Relaxed structures: LaBiO2I2

In LaBiO2I2, a fraction x of the I atoms was replaced by Br. Every composition used one cell of 12 atoms with 4 of these sites, and the atoms and the lattice relaxed.

LaBiO2I2 (P4mm), relaxed in HSE06+D3 (VASP):
{"group": "P4mm", "cell": {"a": 4.055, "c": 9.454}, "sites": [["Bi", "1b", 0.5, 0.5, 0.2486], ["I", "1a", 0, 0, 0.4443], ["I", "1b", 0.5, 0.5, 0.7945], ["La", "1a", 0, 0, 0.9946], ["O", "2c", 0, 0.5, 0.1241]]}

LaBiO2I2 (P4mm), relaxed in rev-vdW-DF2 (VASP):
{"group": "P4mm", "cell": {"a": 4.09, "c": 9.132}, "sites": [["Bi", "1b", 0.5, 0.5, 0.2538], ["I", "1a", 0, 0, 0.4557], ["I", "1b", 0.5, 0.5, 0.7854], ["La", "1a", 0, 0, 0.9893], ["O", "2c", 0, 0.5, 0.123]]}

LaBiO2I2 (P4mm), relaxed in PBEsol+D3(BJ) (GPAW) (doubtful: it relaxed to a cell whose proportions differ from the given one's by over 8%):
{"group": "P4mm", "cell": {"a": 4.03, "c": 8.587}, "sites": [["Bi", "1a", 0, 0, 0.2609], ["I", "1a", 0, 0, 0.7736], ["I", "1b", 0.5, 0.5, 0.4673], ["La", "1b", 0.5, 0.5, 0.9807], ["O", "2c", 0, 0.5, 0.1239]]}

La2Bi2O4I3Br (I4mm), relaxed in rev-vdW-DF2 (VASP):
{"group": "I4mm", "cell": {"a": 5.756, "c": 17.936}, "sites": [["Bi", "4b", 0, 0.5, 0.1297], ["Br", "2a", 0, 0, 0.2188], ["I", "2a", 0, 0, 0.7319], ["I", "4b", 0, 0.5, 0.3901], ["La", "2a", 0, 0, 0.4938], ["La", "2a", 0, 0, 0.9946], ["O", "8c", 0.2496, 0.2496, 0.5629]]}

La2Bi2O4I3Br (I4mm), relaxed in r2SCAN+D3(BJ) (VASP):
{"group": "I4mm", "cell": {"a": 5.738, "c": 18.039}, "sites": [["Bi", "4b", 0, 0.5, 0.1289], ["Br", "2a", 0, 0, 0.217], ["I", "2a", 0, 0, 0.7306], ["I", "4b", 0, 0.5, 0.3909], ["La", "2a", 0, 0, 0.4945], ["La", "2a", 0, 0, 0.9953], ["O", "8c", 0.2496, 0.2496, 0.5633]]}

La2Bi2O4I3Br (I4mm), relaxed in PBEsol+D3(BJ) (GPAW) (doubtful: it relaxed to a cell whose proportions differ from the given one's by over 8%):
{"group": "I4mm", "cell": {"a": 5.679, "c": 16.776}, "sites": [["Bi", "4b", 0, 0.5, 0.1337], ["Br", "2a", 0, 0, 0.226], ["I", "2a", 0, 0, 0.7371], ["I", "4b", 0, 0.5, 0.3835], ["La", "2a", 0, 0, 0.4894], ["La", "2a", 0, 0, 0.9898], ["O", "8c", 0.2498, 0.2498, 0.5633]]}

LaBiO2IBr (Imm2), relaxed in rev-vdW-DF2 (VASP):
{"group": "Imm2", "cell": {"a": 5.718, "b": 5.735, "c": 17.541}, "sites": [["Bi", "2b", 0, 0.5, 0.1303], ["Bi", "2b", 0, 0.5, 0.6299], ["Br", "2a", 0, 0, 0.2219], ["Br", "2b", 0, 0.5, 0.401], ["I", "2a", 0, 0, 0.7353], ["I", "2b", 0, 0.5, 0.8851], ["La", "2a", 0, 0, 0.4901], ["La", "2a", 0, 0, 0.9906], ["O", "8e", 0.2498, 0.251, 0.0615]]}

LaBiO2IBr (Imm2), relaxed in r2SCAN+D3(BJ) (VASP):
{"group": "Imm2", "cell": {"a": 5.699, "b": 5.716, "c": 17.652}, "sites": [["Bi", "2b", 0, 0.5, 0.1294], ["Bi", "2b", 0, 0.5, 0.629], ["Br", "2a", 0, 0, 0.22], ["Br", "2b", 0, 0.5, 0.4023], ["I", "2a", 0, 0, 0.7339], ["I", "2b", 0, 0.5, 0.8858], ["La", "2a", 0, 0, 0.4907], ["La", "2a", 0, 0, 0.9913], ["O", "8e", 0.2498, 0.251, 0.0619]]}

La2Bi2O4IBr3 (I4mm), relaxed in rev-vdW-DF2 (VASP):
{"group": "I4mm", "cell": {"a": 5.714, "c": 16.707}, "sites": [["Bi", "2a", 0, 0, 0.1351], ["Bi", "2a", 0, 0, 0.6347], ["Br", "2a", 0, 0, 0.3945], ["Br", "4b", 0, 0.5, 0.2299], ["I", "2a", 0, 0, 0.8789], ["La", "4b", 0, 0.5, 0.4877], ["O", "8c", 0.2494, 0.2494, 0.0629]]}

La2Bi2O4IBr3 (I4mm), relaxed in r2SCAN+D3(BJ) (VASP):
{"group": "I4mm", "cell": {"a": 5.693, "c": 16.79}, "sites": [["Bi", "2a", 0, 0, 0.1344], ["Bi", "2a", 0, 0, 0.6339], ["Br", "2a", 0, 0, 0.3956], ["Br", "4b", 0, 0.5, 0.2284], ["I", "2a", 0, 0, 0.8793], ["La", "4b", 0, 0.5, 0.4883], ["O", "8c", 0.2494, 0.2494, 0.0634]]}

La2Bi2O4IBr3 (I4mm), relaxed in PBEsol+D3(BJ) (GPAW) (doubtful: it relaxed to a cell whose proportions differ from the given one's by over 8%):
{"group": "I4mm", "cell": {"a": 5.671, "c": 15.345}, "sites": [["Bi", "2a", 0, 0, 0.1396], ["Bi", "2a", 0, 0, 0.639], ["Br", "2a", 0, 0, 0.3863], ["Br", "4b", 0, 0.5, 0.2384], ["I", "2a", 0, 0, 0.8735], ["La", "4b", 0, 0.5, 0.4812], ["O", "8c", 0.2493, 0.2493, 0.0632]]}

LaBiO2Br2 (P4mm), relaxed in HSE06+D3 (VASP):
{"group": "P4mm", "cell": {"a": 4.003, "c": 7.975}, "sites": [["Bi", "1a", 0, 0, 0.2701], ["Br", "1a", 0, 0, 0.7766], ["Br", "1b", 0.5, 0.5, 0.4733], ["La", "1b", 0.5, 0.5, 0.9629], ["O", "2c", 0, 0.5, 0.1236]]}

LaBiO2Br2 (P4mm), relaxed in rev-vdW-DF2 (VASP):
{"group": "P4mm", "cell": {"a": 4.053, "c": 7.679}, "sites": [["Bi", "1b", 0.5, 0.5, 0.2754], ["Br", "1a", 0, 0, 0.4848], ["Br", "1b", 0.5, 0.5, 0.77], ["La", "1a", 0, 0, 0.9553], ["O", "2c", 0, 0.5, 0.1223]]}

LaBiO2Br2 (P4mm), relaxed in r2SCAN+D3(BJ) (VASP):
{"group": "P4mm", "cell": {"a": 4.038, "c": 7.705}, "sites": [["Bi", "1b", 0.5, 0.5, 0.2737], ["Br", "1a", 0, 0, 0.4826], ["Br", "1b", 0.5, 0.5, 0.7714], ["La", "1a", 0, 0, 0.9562], ["O", "2c", 0, 0.5, 0.1232]]}
